Relaxed structures: amorphous SiO2/HfO2 with an oxide layer of 75% Mo and 25% Sm

Each slab has the added oxide between SiO2 below and HfO2 above. Learned potentials melted, quenched and relaxed it. DFT then relaxed only its middle, for up to 12 steps.

A slab (Hf24Mo6O117Si24Sm2), relaxed in r2SCAN:
173
Lattice="10.5 0 0 0 10.5 0 0 0 30" pbc="T T F"
O 9.397 2.346 5.014
O 0.727 4.237 5.047
O 8.346 4.826 5.021
Si 9.644 3.925 5.415
O 1.41 1.772 5.483
O 10.32 10.194 5.505
O 6.551 6.678 5.627
O 3.377 3.662 5.691
Si 10.37 1.303 5.8
Si 1.814 3.294 5.894
O 2.364 9.515 6.008
Si 7.235 5.285 6.137
O 4.699 8.564 6.233
O 6.019 4.172 6.282
Si 0.819 9.331 6.459
O 4.219 6.012 6.552
Si 5.361 7.169 6.619
Si 4.443 4.417 6.675
O 0.429 7.787 6.788
O 9.6 4.135 7.002
Si 3.451 9.07 7.137
O 9.992 1.498 7.381
O 1.483 3.366 7.492
O 7.773 5.666 7.647
O 2.749 7.837 7.974
O 0.869 9.965 7.959
Si 0.24 4.218 8.121
Si 1.226 7.245 8.136
O 5.928 7.349 8.147
O 4.053 10.207 8.14
O 4.112 3.984 8.2
O 0.948 5.666 8.232
Si 10.428 0.563 8.634
Si 7.29 6.743 8.779
O 6.461 0.793 8.952
O 8.501 7.776 9.058
Si 5.067 0.042 9.311
O 9.018 0.134 9.315
O 0.63 7.88 9.489
O 10.476 3.636 9.615
O 0.914 1.211 9.7
Si 3.767 4.102 9.783
Si 7.758 0.944 9.959
O 5.507 9.196 10.147
O 2.472 3.241 10.234
Si 9.694 7.722 10.198
O 3.457 5.631 10.311
O 6.826 6.239 10.268
O 4.238 0.918 10.39
Si 1 2.642 10.415
O 8.159 2.37 10.493
O 4.972 3.581 10.748
O 9.652 6.175 10.757
O 7.261 0.212 11.412
O 9.531 8.729 11.4
Si 6.107 9.583 11.594
Si 6.618 6.717 11.791
Si 3.859 0.664 11.939
Si 3.61 5.974 11.9
O 2.382 0.009 12.029
O 0.752 2.162 11.99
O 5.073 6.621 12.188
O 6.866 8.309 12.219
Si 9.377 5.71 12.271
O 2.401 6.989 12.322
Si 4.779 3.417 12.383
O 9.62 4.198 12.55
O 4.928 10.096 12.562
O 3.949 2.048 12.729
Sm 8.252 2.523 12.698
O 7.83 6.133 12.694
O 3.693 4.605 12.779
Mo 0.919 0.587 13.061
O 6.213 3.375 13.072
O 10.281 6.736 13.241
O 9.602 0.515 13.304
Si 1.279 7.43 13.405
Sm 8.865 8.861 13.512
O 0.891 9.006 13.568
O 1.541 1.173 14.484
O 6.917 0.243 14.762
O 1.792 6.695 14.788
O 8.541 3.38 15.092
O 0.789 4.061 15.119
O 6.87 5.592 15.318
O 9.027 8.668 15.739
Mo 0.998 5.483 15.967
Mo 7.344 4.159 16.057
O 3.81 8.351 16.116
O 6.152 2.663 16.207
Mo 6.686 0.896 16.335
O 9.853 5.988 16.523
O 1.244 7.675 17.109
O 5.333 0.182 17.231
O 8.193 0.609 17.224
Hf 9.623 7.938 17.343
O 1.97 10.197 17.288
O 1.935 5.037 17.424
O 5.014 5.113 17.371
Mo 2.767 8.582 17.399
O 7.942 4.457 17.743
O 8.151 7.351 18.616
O 5.728 7.306 18.795
O 10.129 9.441 18.791
Mo 4.979 5.713 18.942
O 3.159 6.935 18.904
O 3.592 9.383 18.984
O 10.325 1.48 19.144
O 10.421 4.297 19.097
Hf 1.472 0.304 19.226
O 3.233 1.447 19.165
O 6.782 1.701 19.15
O 0.001 6.752 19.226
O 6.823 9.683 19.162
Hf 8.516 0.303 19.346
Hf 8.766 5.497 19.301
Hf 5.128 0.318 19.389
Hf 1.63 5.445 19.48
O 3.601 4.516 19.722
O 6.295 4.72 19.813
Hf 6.845 8.133 20.477
Hf 10.305 2.913 20.603
Hf 10.272 8.19 20.634
O 1.537 9.301 20.57
Hf 3.162 2.78 20.673
Hf 6.906 2.943 20.671
Hf 3.433 8.13 20.672
O 8.59 4.06 20.782
O 8.604 9.344 20.845
O 1.52 4.002 20.937
O 5.088 9.434 20.925
O 5.044 1.841 21.037
O 1.525 1.503 21.074
O 8.528 1.56 21.054
O 1.674 6.793 21.12
O 4.989 6.815 21.11
O 8.502 6.762 21.075
O 3.299 2.715 22.744
O 6.799 2.716 22.744
O 10.293 2.718 22.746
O 3.298 7.966 22.756
O 6.8 7.968 22.757
O 10.292 7.97 22.758
O 3.3 0.188 22.941
O 6.802 0.188 22.944
O 10.3 0.19 22.944
O 3.301 5.441 22.947
O 6.803 5.441 22.949
O 10.301 5.443 22.951
Hf 1.55 1.304 23.227
Hf 5.052 1.303 23.227
Hf 8.55 1.306 23.23
Hf 1.551 6.556 23.241
Hf 5.053 6.555 23.241
Hf 8.551 6.559 23.244
Hf 3.301 3.966 24.33
Hf 6.802 3.965 24.332
Hf 10.301 3.967 24.333
Hf 3.301 9.221 24.336
Hf 6.801 9.221 24.338
Hf 10.3 9.223 24.34
O 1.55 2.673 24.698
O 5.051 2.672 24.699
O 8.549 2.673 24.704
O 1.548 7.927 24.711
O 5.05 7.926 24.712
O 8.548 7.927 24.719
O 1.554 5.113 24.764
O 5.051 5.112 24.762
O 8.553 5.114 24.765
O 1.552 10.368 24.758
O 5.05 10.368 24.759
O 8.551 10.37 24.761

A slab (Hf24Mo6O117Si24Sm2), relaxed in r2SCAN:
173
Lattice="10.5 0 0 0 10.5 0 0 0 31" pbc="T T F"
O 9.19 0.723 5.497
O 6.332 1.3 5.476
O 3.861 0.31 5.639
O 1.359 10.039 5.722
O 3.289 8.157 5.903
O 3.444 5.372 6.055
Si 7.74 1.018 6.25
Si 4.929 1.329 6.33
Si 2.856 9.693 6.285
Si 10.483 0.13 6.368
O 4.402 2.863 6.41
Si 3.821 6.833 6.682
O 5.456 6.79 6.699
Si 3.469 4.04 7.005
O 7.414 4.981 6.969
O 7.447 10.14 7.032
O 1.947 3.514 7.055
O 8.003 7.577 7.065
O 0.426 1.409 7.238
O 7.867 2.301 7.237
O 9.841 3.925 7.203
O 9.927 9.384 7.241
Si 6.879 6.454 7.394
Si 0.567 2.962 7.629
Si 8.284 3.799 7.665
Si 8.409 9.022 7.67
O 5.157 0.792 7.863
O 3.045 9.826 7.915
O 3.082 6.84 8.16
O 3.98 4.497 8.51
O 5.314 8.679 8.683
Si 4.472 10.071 8.689
O 6.716 6.516 9.013
O 0.556 2.949 9.247
O 8.104 3.951 9.256
Si 3.443 5.808 9.324
O 8.279 9.181 9.262
Si 5.717 7.512 9.785
O 4.119 0.149 10.148
O 2.142 5.413 10.145
O 4.495 6.587 10.291
O 6.948 1.889 10.681
Si 7.981 3.168 10.687
Si 0.442 2.463 10.771
Si 8.003 8.85 10.809
O 0.983 0.956 11.015
O 6.54 8.179 10.997
O 9.377 2.492 11.104
O 1.425 8.698 11.094
O 9.171 7.813 11.281
Si 4.153 0.67 11.677
O 1.182 3.571 11.702
Si 1.927 5.001 11.682
O 8.077 10.183 11.706
Si 1.46 10.134 11.837
O 4.048 2.289 11.858
Si 7.012 0.869 11.976
O 7.553 4.078 11.996
O 5.574 0.199 12.264
O 1.04 6.202 12.321
O 3.37 4.806 12.414
Mo 0.112 7.832 12.421
O 2.913 0.003 12.463
Si 3.996 3.428 13.021
O 0.416 9.634 13.028
O 7.375 1.772 13.263
Si 7.099 3.364 13.41
O 5.499 3.681 13.598
O 0.207 2.073 13.808
O 9.851 7.524 13.885
O 2.888 3.007 14.153
O 7.03 7.056 14.397
O 7.985 3.781 14.734
O 3.436 8.123 14.797
Mo 1.339 2.422 14.996
O 1.431 6.035 15.124
O 4.568 1.903 15.688
O 0.801 8.685 15.726
Mo 2.81 6.886 15.767
O 1.612 0.879 15.889
O 0.657 3.682 16.004
Mo 7.215 6.671 16.018
O 4.071 5.62 16.13
Si 7.806 3.57 16.36
O 9.592 0.646 16.511
O 6.745 4.906 16.484
O 8.871 6.84 16.543
O 7.403 2.049 16.692
Mo 0.571 9.935 16.846
O 5.938 7.376 17.093
Sm 0.25 5.667 17.192
Si 8.213 0.757 17.4
Mo 4.329 1.994 17.351
O 8.95 3.977 17.471
O 2.211 7.128 17.5
O 7.302 9.972 17.52
O 2.706 2.745 17.711
O 4.668 0.367 17.909
O 5.408 3.424 17.935
Hf 5.01 5.562 17.958
O 9.944 9.12 18.033
O 1.975 9.796 17.978
O 8.672 1.221 18.92
Sm 5.79 8.996 18.862
O 0.682 4.471 19.141
O 4.182 7.154 19.187
O 6.514 5.406 19.267
Hf 9.437 3.216 19.406
O 0.452 7.062 19.418
Hf 2.295 8.304 19.391
O 0.625 1.974 19.528
O 3.893 4.708 19.494
O 7.682 7.763 19.656
O 4.107 2.131 19.78
Hf 2.28 3.191 19.789
Hf 9.494 8.549 19.93
O 7.487 2.939 19.979
Hf 5.647 3.519 20.101
O 3.654 9.556 20.182
O 0.917 9.453 20.415
O 6.13 10.387 20.57
O 9.146 4.882 20.655
Hf 7.644 1.106 20.977
Hf 0.497 5.781 20.999
Hf 7.411 6.212 20.967
Hf 4.262 0.65 21.106
Hf 0.438 0.736 21.108
Hf 4.089 6.117 21.082
O 9.082 10.149 21.084
O 2.144 4.585 21.287
O 2.328 7.228 21.346
O 2.298 1.719 21.471
O 9.431 2.173 21.495
O 5.717 7.361 21.524
O 5.805 2.083 21.631
O 5.697 4.838 21.559
O 9.374 7.245 21.561
O 0.551 0.891 23.18
O 4.048 0.892 23.181
O 7.55 0.891 23.181
O 0.552 6.142 23.184
O 4.049 6.141 23.185
O 7.547 6.143 23.185
O 0.548 3.413 23.372
O 4.049 3.413 23.377
O 7.55 3.413 23.375
O 0.549 8.662 23.375
O 4.052 8.665 23.374
O 7.548 8.663 23.378
Hf 2.298 2.295 23.665
Hf 5.799 2.296 23.665
Hf 9.299 2.295 23.665
Hf 2.3 7.545 23.668
Hf 5.798 7.544 23.671
Hf 9.299 7.545 23.669
Hf 0.55 4.878 24.763
Hf 4.048 4.879 24.766
Hf 7.549 4.879 24.764
Hf 0.55 10.13 24.761
Hf 4.051 10.13 24.763
Hf 7.55 10.128 24.764
O 2.298 0.919 25.138
O 5.8 0.913 25.132
O 9.299 0.915 25.134
O 2.299 6.169 25.14
O 5.796 6.164 25.14
O 9.299 6.166 25.138
O 2.296 3.728 25.192
O 5.8 3.724 25.194
O 9.3 3.726 25.192
O 2.3 8.979 25.191
O 5.798 8.973 25.199
O 9.3 8.975 25.196

A slab (Hf24Mo6O117Si24Sm2), relaxed in r2SCAN:
173
Lattice="10.5 0 0 0 10.5 0 0 0 31" pbc="T T F"
O 3.067 4.83 5.498
O 5.625 4.54 5.618
O 4.667 7.1 5.567
O 2.52 8.545 5.694
O 5.421 1.825 5.879
O 1.335 2.779 5.908
Si 4.436 5.567 6.012
O 0.04 7.7 6.028
O 4.965 9.688 6.011
O 0.708 10.421 5.951
O 9.241 5.176 6.139
Si 4.02 8.399 6.303
O 3.071 0.876 6.4
O 7.597 3.036 6.377
Si 1.106 8.886 6.411
Si 1.522 1.25 6.514
Si 5.995 3.208 6.483
Si 2.011 4.146 6.54
Si 4.64 0.647 6.645
Si 10.241 6.297 6.806
O 1.077 5.396 6.994
Si 8.636 4.002 7.108
O 4.352 5.691 7.633
O 9.753 3.099 7.849
O 2.792 3.655 7.894
O 3.855 8.33 7.932
O 5.402 3.393 8.008
O 1.316 8.785 8.038
O 1.115 1.322 8.059
O 5.012 0.699 8.229
O 9.558 6.74 8.226
O 7.817 4.798 8.264
Si 4.153 4.334 8.492
Si 10.461 2.067 8.867
Si 2.661 8.774 8.955
Si 8.626 5.834 9.194
O 3.031 10.194 9.611
Si 4.397 0.554 9.721
O 9.793 0.908 9.819
O 0.608 3.124 9.949
O 7.62 6.903 9.855
O 3.989 4.65 10.02
O 2.501 7.75 10.164
O 9.345 5.018 10.359
O 3.992 1.902 10.524
O 5.523 10.367 10.617
O 1.337 5.571 10.793
Si 0.244 4.406 10.856
Si 9.555 0.279 11.326
Si 6.961 6.83 11.309
O 8.033 10.285 11.25
O 5.972 5.563 11.359
Si 2.17 6.803 11.41
Si 4.466 5.044 11.505
O 6.283 8.229 11.699
Si 6.56 9.83 11.707
O 10.352 9.464 11.903
Si 3.629 2.241 12.079
O 3.534 6.232 12.058
O 2.022 2.172 12.246
O 9.946 1.419 12.423
O 4.254 3.714 12.391
O 0.089 3.942 12.4
O 8.089 6.588 12.456
O 1.422 7.568 12.603
Si 0.575 2.477 12.894
O 4.224 1.221 13.158
Si 0.333 8.6 13.206
O 6.389 10.385 13.193
Si 5.534 0.916 14.096
O 5.974 5.702 14.098
Mo 7.439 6.666 14.217
O 9.825 7.791 14.167
O 1.13 9.627 14.28
O 6.322 2.263 14.458
O 0.75 2.544 14.513
O 7.008 8.165 14.858
O 3.608 3.652 15.324
O 8.307 5.665 15.428
O 5.058 0.166 15.457
O 1.309 5.162 15.47
Mo 1.898 3.505 15.693
Sm 5.886 3.962 15.664
O 2.564 1.044 15.894
Mo 1.276 10.223 16.036
Sm 10.286 6.665 16.076
O 10.358 0.503 16.437
O 5.179 6.353 16.594
O 0.996 8.491 16.83
Hf 4.176 0.554 17.137
O 8.655 8.151 17.229
O 5.056 2.357 17.265
O 1.667 3.175 17.341
O 9.502 4.957 17.559
O 5.064 9.06 17.705
O 2.427 10.09 17.761
O 6.949 3.892 17.904
Mo 4.873 7.317 17.97
O 3.116 7.148 18.338
O 9.17 2.396 18.472
Mo 8.65 3.97 18.677
Mo 9.002 8.568 18.84
O 0.107 7.162 18.942
Hf 1.752 8.55 18.883
Hf 5.42 2.953 19.132
O 6.028 6.721 19.222
O 4.143 1.312 19.319
O 10.373 9.745 19.252
O 7.604 9.583 19.381
O 4.143 4.394 19.466
O 9.955 4.504 20.158
O 8.511 7.354 20.172
O 3.122 9.454 20.23
O 7.192 4.373 20.309
O 6.788 1.571 20.475
O 0.157 1.52 20.697
Hf 10.38 6.455 20.951
Hf 6.843 6.42 21.084
O 3.423 6.75 21.095
O 0.819 8.25 21.136
Hf 3.456 1.314 21.155
Hf 6.879 10.191 21.199
Hf 3.503 4.68 21.306
O 2.266 2.961 21.369
O 5.905 8.271 21.381
Hf 0.109 10.204 21.382
O 4.838 2.87 21.476
Hf 0.173 3.26 21.588
Hf 3.862 8.487 21.718
Hf 6.97 3.126 21.842
O 1.37 5.331 21.881
O 5.009 0.143 22.027
O 8.678 10.387 22.011
O 1.903 0.256 22.13
O 5.403 5.396 22.072
O 8.67 5.955 22.081
O 8.811 2.78 22.197
O 3.47 4.182 23.679
O 6.97 4.183 23.677
O 10.473 4.184 23.678
O 3.47 9.432 23.677
O 6.972 9.433 23.675
O 10.472 9.434 23.676
O 3.472 1.46 23.872
O 6.971 1.46 23.87
O 10.473 1.461 23.871
O 3.472 6.709 23.874
O 6.973 6.71 23.87
O 10.472 6.71 23.872
Hf 1.721 0.347 24.161
Hf 5.221 0.347 24.16
Hf 8.722 0.348 24.159
Hf 1.721 5.596 24.163
Hf 5.221 5.596 24.162
Hf 8.722 5.597 24.162
Hf 3.472 2.932 25.262
Hf 6.972 2.932 25.261
Hf 10.473 2.932 25.261
Hf 3.473 8.182 25.262
Hf 6.972 8.183 25.258
Hf 10.472 8.184 25.261
O 1.719 4.227 25.638
O 5.221 4.228 25.637
O 8.721 4.226 25.634
O 1.72 9.477 25.635
O 5.223 9.478 25.634
O 8.72 9.477 25.632
O 1.723 1.785 25.685
O 5.222 1.787 25.685
O 8.721 1.785 25.684
O 1.722 7.036 25.687
O 5.223 7.038 25.684
O 8.722 7.036 25.686

A slab (Hf24Mo6O117Si24Sm2), relaxed in r2SCAN:
173
Lattice="10.5 0 0 0 10.5 0 0 0 31" pbc="T T F"
O 4.816 9.271 5.495
O 5.303 1.534 5.621
O 2.946 6.941 5.718
O 7.318 10.379 5.706
O 1.127 8.597 5.809
O 5.71 4.229 5.922
Si 5.718 0.02 6.068
O 1.994 0.681 6.138
O 5.503 6.865 6.203
Si 4.252 7.87 6.21
O 0.053 6.23 6.285
O 7.854 5.862 6.42
Si 1.434 7.113 6.404
O 9.991 10.393 6.412
Si 5.011 2.874 6.503
O 3.381 3.003 6.469
O 0.699 2.908 6.578
Si 1.025 9.971 6.637
Si 8.499 0.38 6.718
O 8.59 2.023 6.696
Si 6.28 5.552 6.709
Si 2.096 2.129 6.894
Si 9.253 5.872 7.253
Si 9.8 2.844 7.425
O 5.594 0.103 7.691
O 3.852 8.416 7.677
O 9.397 4.352 7.791
O 5.571 2.79 8.047
O 1.685 7.072 8.023
O 1.512 9.627 8.167
O 8.112 10.235 8.161
O 6.005 5.307 8.31
O 2.183 1.842 8.499
O 9.069 6.907 8.516
Si 2.499 8.381 8.559
O 10.091 1.973 8.762
Si 6.66 10.375 8.873
Si 5.738 3.947 9.186
O 6.171 8.924 9.53
Si 1.014 1.964 9.609
O 6.761 0.889 10.099
O 4.53 4.454 10.098
Si 9.16 7.285 10.073
O 9.838 8.759 10.11
O 6.995 3.602 10.156
O 2.544 8.337 10.208
O 0.76 0.652 10.494
O 1.508 3.24 10.476
O 9.964 6.048 10.762
O 7.746 7.361 10.882
Si 6.345 8.184 10.971
Si 10.27 10.007 11.06
O 5.23 6.947 11.326
Si 4.707 5.336 11.476
O 8.917 0.206 11.639
Si 7.322 0.506 11.584
Si 7.128 3.579 11.781
Si 2.239 8.659 11.824
Si 2.083 3.801 11.923
O 3.19 5.053 12.001
O 6.562 9.556 11.968
O 0.759 9.333 12.135
O 8.53 4.28 12.226
Si 9.847 5.24 12.165
O 7.069 1.993 12.3
O 5.87 4.501 12.316
O 3.386 9.6 12.402
O 0.685 4.406 12.515
O 2.697 2.586 12.748
O 1.98 7.304 12.763
O 9.898 6.418 13.3
Sm 3.574 0.867 13.69
Si 0.835 6.944 13.849
O 5.586 1.184 14.699
O 0.467 8.266 14.749
O 1.359 5.812 14.943
O 2.034 0.045 15.116
O 5.94 4.039 15.478
O 8.215 1.929 15.663
Mo 6.509 2.233 15.812
Mo 0.951 9.499 16.006
O 0.269 3.271 16.31
O 3.899 6.376 16.257
Mo 0.499 4.994 16.391
O 9.957 10.225 16.431
O 3.389 2.32 16.503
O 9.505 5.732 16.514
Mo 5.364 5.405 16.619
O 6.641 6.452 16.884
O 1.746 8.358 17.151
O 6.141 1.813 17.399
O 1.471 0.736 17.712
Sm 9.505 1.775 17.769
O 4.269 0.146 17.973
Mo 3.093 1.457 17.957
O 1.418 5.316 17.959
O 8.231 3.58 18.096
O 4.804 4.702 18.143
Hf 2.97 7.008 18.139
O 4.52 8.014 18.518
O 8.301 10.281 18.619
O 3.139 2.683 19.394
O 10.187 3.189 19.677
O 2.172 7.999 19.719
Hf 4.752 9.558 19.81
O 10.267 0.641 19.897
Hf 8.166 4.251 19.887
O 3.019 5.615 19.911
O 6.709 8.45 19.864
O 6.307 0.348 20.047
O 6.349 3.149 19.96
O 6.498 5.659 20.007
O 9.885 5.702 19.98
O 9.746 8.606 20.048
O 2.893 0.092 20.092
Hf 1.083 4.582 20.102
Hf 4.835 4.431 20.242
Mo 8.077 9.62 20.196
Hf 1.066 9.618 20.407
O 4.562 8.166 21.329
Hf 6.375 1.781 21.435
Hf 10.131 1.919 21.397
O 8.298 2.824 21.432
Hf 3.016 1.653 21.474
O 1.405 3.022 21.473
Hf 2.849 7.045 21.497
Hf 6.458 7.013 21.482
Hf 9.802 7.05 21.523
O 4.567 2.958 21.65
O 8.218 0.295 21.706
O 8.121 8.195 21.811
O 4.671 0.427 21.946
O 1.182 5.67 21.851
O 4.681 5.682 21.922
O 1.106 8.243 21.906
O 1.189 0.462 21.983
O 8.176 5.68 21.959
O 9.931 1.55 23.584
O 2.93 1.554 23.577
O 6.426 1.551 23.579
O 2.932 6.804 23.585
O 6.428 6.801 23.588
O 9.927 6.8 23.588
O 2.925 4.278 23.78
O 6.426 4.277 23.779
O 9.931 4.273 23.779
O 2.926 9.529 23.783
O 6.429 9.523 23.778
O 9.928 9.525 23.774
Hf 1.177 0.141 24.064
Hf 4.679 0.138 24.066
Hf 8.177 0.139 24.065
Hf 1.178 5.389 24.072
Hf 4.677 5.391 24.073
Hf 8.18 5.39 24.07
Hf 2.927 2.801 25.165
Hf 6.426 2.803 25.163
Hf 9.928 2.804 25.166
Hf 2.927 8.054 25.169
Hf 6.429 8.052 25.17
Hf 9.928 8.056 25.167
O 1.185 1.508 25.538
O 4.679 1.508 25.537
O 8.171 1.511 25.535
O 1.184 6.761 25.541
O 4.678 6.758 25.547
O 8.18 6.76 25.543
O 1.176 3.948 25.598
O 4.674 3.948 25.593
O 8.179 3.95 25.59
O 1.173 9.201 25.592
O 4.679 9.198 25.591
O 8.179 9.202 25.591

A slab (Hf24Mo6O117Si24Sm2), relaxed in r2SCAN:
173
Lattice="10.5 0 0 0 10.5 0 0 0 30" pbc="T T F"
O 3.835 1.949 5.031
O 5.42 7.312 5.029
O 4.566 9.791 5.113
O 7.179 9.641 5.191
O 4.214 4.76 5.278
O 2.009 0.063 5.464
O 0.617 8.298 5.521
O 9.753 10.49 5.523
O 2.869 7.014 5.568
Si 5.799 8.831 5.596
Si 3.579 0.453 5.674
O 0.619 5.64 5.657
Si 4.319 6.324 5.773
O 7.817 1.751 5.88
Si 3.627 3.347 5.877
Si 8.202 0.136 6.003
Si 0.658 9.84 6.019
O 2.006 3.444 6.054
Si 1.352 7.005 6.117
O 9.778 3.491 6.165
Si 0.667 4.243 6.487
Si 8.435 2.931 6.865
O 5.976 8.555 7.189
O 3.978 0.544 7.252
O 4.425 3.103 7.272
O 7.401 4.099 7.388
O 4.625 6.351 7.376
O 0.725 9.852 7.628
O 8.092 10.269 7.597
O 1.272 7.04 7.75
Si 4.677 1.736 8.111
O 0.771 4.534 8.085
O 8.822 2.155 8.232
Si 5.634 7.336 8.202
O 6.238 1.427 8.435
Si 7.788 0.97 8.646
O 6.863 6.361 8.651
Si 7.075 4.789 8.789
Si 1.288 5.89 8.924
Si 0.923 10.089 9.235
O 0.696 1.18 9.538
O 3.834 1.859 9.459
O 5.786 4.13 9.535
O 4.818 7.603 9.527
O 8.346 4.572 9.739
O 2.721 6.002 9.733
O 2.453 9.655 9.651
O 0.236 6.071 10.136
O 7.759 0.624 10.207
O 10.263 9.363 10.155
O 5.261 9.884 10.418
Si 3.886 6.796 10.578
Si 3.661 9.653 10.791
Si 0.6 2.039 10.907
Si 3.428 2.037 10.993
O 2.012 2.86 11.035
O 9.696 2.85 11.056
Si 5.506 4.21 11.13
Si 6.718 10.202 11.142
Si 8.558 4.012 11.223
O 7.708 8.864 11.165
O 4.773 5.652 11.381
O 3.458 8.131 11.457
Si 9.315 8.991 11.454
O 3.356 0.541 11.647
O 4.596 2.969 11.671
Si 10.421 6.16 11.723
O 6.993 3.806 11.819
O 9.21 5.152 12.139
O 9.928 7.633 12.053
O 0.716 1.03 12.171
O 6.422 0.455 12.498
O 1.136 5.667 12.692
O 9.384 9.985 12.755
Mo 10.016 1.01 13.609
O 8.54 1.885 13.563
O 0.317 2.94 13.814
Sm 6.27 2.181 13.858
Mo 0.787 4.602 14.244
O 4.587 3.7 14.326
O 2.489 1.839 14.902
O 7.393 4.191 14.86
O 10.441 0.417 15.192
O 2.24 4.543 15.207
O 10.1 5.358 15.17
Mo 3.595 2.922 15.587
O 5.017 1.609 15.749
O 7.728 1.783 16.136
O 4.697 7.928 16.094
Mo 7.668 3.551 16.457
O 0.253 2.538 16.565
O 6.75 9.864 16.587
O 7.079 7.117 17.148
Mo 5.844 8.409 17.226
Mo 0.178 0.984 17.282
O 6.169 3.471 17.342
Hf 6.042 1.107 17.418
O 3.399 3.298 17.35
O 1.717 0.252 17.627
O 8.927 4.114 17.612
O 9.317 10.296 17.616
O 4.683 10.13 17.827
Sm 8.457 6.868 18.95
O 5.078 7.908 18.985
O 10.146 1.705 19.075
O 4.878 1.779 19.072
O 7.457 1.497 19.17
O 7.343 8.927 19.236
Hf 3.443 0.04 19.324
O 4.701 5.214 19.325
Hf 3.588 3.474 19.45
O 7.343 4.945 19.44
O 2.231 5.147 19.351
O 2.498 8.661 19.434
O 2.373 1.759 19.479
Hf 8.804 10.295 19.619
Hf 8.802 3.545 19.68
Hf 3.49 6.812 19.73
O 9.956 8.429 19.716
O 9.887 5.331 19.79
O 4.934 10.316 20.736
Hf 6.124 1.617 20.804
Hf 6.101 8.584 20.826
Hf 0.934 1.67 20.875
Hf 0.964 4.998 20.892
Hf 6.031 5.142 20.875
Hf 1.018 8.809 20.857
O 10.253 0.011 21.044
O 4.967 3.337 21.024
O 10.236 3.284 21.114
O 7.383 6.936 21.216
O 7.512 3.257 21.3
O 2.278 3.431 21.315
O 1.909 6.894 21.276
O 4.745 6.93 21.269
O 2.253 10.444 21.296
O 7.463 10.407 21.327
O 1.053 1.639 22.981
O 6.298 1.655 22.979
O 1.057 5.142 22.982
O 6.302 5.144 22.98
O 1.05 8.648 22.975
O 6.3 8.642 22.972
O 3.577 1.649 23.179
O 8.827 1.648 23.174
O 3.58 5.146 23.175
O 8.832 5.143 23.169
O 3.577 8.647 23.167
O 8.824 8.644 23.179
Hf 2.464 3.397 23.467
Hf 7.711 3.397 23.464
Hf 2.464 6.897 23.459
Hf 7.713 6.891 23.461
Hf 2.462 10.396 23.461
Hf 7.714 10.396 23.461
Hf 5.048 1.648 24.565
Hf 10.298 1.644 24.563
Hf 5.049 5.147 24.565
Hf 10.297 5.142 24.562
Hf 5.048 8.646 24.555
Hf 10.3 8.643 24.56
O 1.091 3.392 24.937
O 6.342 3.399 24.939
O 1.091 6.899 24.929
O 6.342 6.897 24.932
O 1.091 10.392 24.935
O 6.34 10.398 24.928
O 3.9 3.4 24.996
O 9.15 3.397 24.991
O 3.901 6.9 24.986
O 9.151 6.889 24.988
O 3.901 10.395 24.986
O 9.151 10.397 24.988
